Relaxed point defects in Zr3Ta3N (Fd-3m)

Each is one defect in a periodic cell, named by the atoms that it adds and removes. Nearby atoms may have rearranged, and its site needn't be the most stable one. Unless it was free, the lattice is the bulk crystal's, which may come from another functional.

One interstitial O atom (N12OTa36Zr36), relaxed in LDA with the lattice free:
85
Lattice="-6.1984 0 6.1984 0 0 12.3969 0 18.5914 -30.9922" pbc="T T T"
N -0.028 18.558 -24.827
Zr -1.549 17.034 -24.07
Ta -2.595 15.989 -21.196
Ta -0.521 18.054 -21.178
Zr -1.549 13.116 -20.15
Zr -5.469 17.034 -20.15
Ta -0.504 15.989 -19.104
Ta -2.577 18.054 -19.122
N 0 12.389 -18.6
Ta -3.103 15.475 -18.596
Ta -5.699 14.982 -18.101
Zr -0.727 13.938 -17.052
Zr -4.648 17.875 -17.051
Zr -1.549 17.034 -16.23
Ta -3.598 14.982 -16.001
Ta -3.102 12.387 -15.505
Ta -6.194 15.475 -15.506
N -0.002 15.487 -15.499
N -3.071 18.558 -15.473
Ta -0.506 11.889 -14.995
Zr -1.549 14.757 -13.952
Zr -3.828 17.034 -13.952
Zr -4.649 13.938 -13.129
Ta -0.506 9.795 -12.908
Ta -2.593 11.889 -12.908
N -3.097 15.487 -12.404
Zr -0.727 7.746 -10.851
Zr -4.648 11.661 -10.852
Zr -2.372 13.938 -10.851
Zr -4.648 16.218 -10.852
Zr -1.549 10.842 -10.031
Ta -3.601 8.789 -9.805
N 0 9.295 -9.303
N -3.099 12.389 -9.303
Ta -0.504 5.694 -8.799
Zr -4.648 13.938 -8.575
Zr -1.549 8.568 -7.753
Zr -3.828 10.842 -7.753
Zr -4.648 7.746 -6.931
Ta -2.595 5.694 -6.708
N -3.099 9.295 -6.203
Ta -6.194 12.387 -6.2
Ta -3.601 12.895 -5.702
Zr -1.549 10.842 -5.475
Zr -2.372 7.746 -4.655
Zr -4.648 10.023 -4.654
Zr -1.549 4.649 -3.834
Ta -5.696 12.895 -3.606
N -0.028 3.126 -3.076
N -3.097 6.196 -3.102
Ta -2.593 9.795 -2.598
Zr -4.649 7.746 -2.377
Zr -1.549 2.361 -1.555
Zr -3.828 4.649 -1.554
Zr -1.549 6.927 -1.555
Zr -5.469 10.842 -1.555
N -3.071 3.126 -0.033
Ta -6.194 6.209 -0.001
N -0.002 6.196 -0.007
Ta -3.102 9.297 -0.001
Ta -3.598 6.702 0.494
Ta -5.696 8.789 0.497
Zr -1.549 4.649 0.724
Zr -2.387 1.546 1.545
Zr -4.648 3.808 1.545
Ta -5.699 6.702 2.595
Ta -3.103 6.209 3.09
Ta -6.194 9.297 3.091
Ta -2.577 3.629 3.616
Zr -4.648 1.546 3.806
Zr -1.549 0.732 4.644
Zr -5.469 4.649 4.643
Ta -0.521 3.629 5.672
Ta -6.193 0.003 6.199
Ta -3.104 3.09 6.199
Ta -3.601 0.494 6.695
Ta -5.696 2.599 6.695
Zr -0.711 1.546 7.743
Zr -4.648 5.466 7.743
Ta -5.696 0.494 8.791
Ta -3.601 2.599 8.791
Ta -3.104 0.003 9.287
Ta -6.193 3.09 9.287
Zr -4.648 1.546 11.68
O -4.648 1.546 13.941
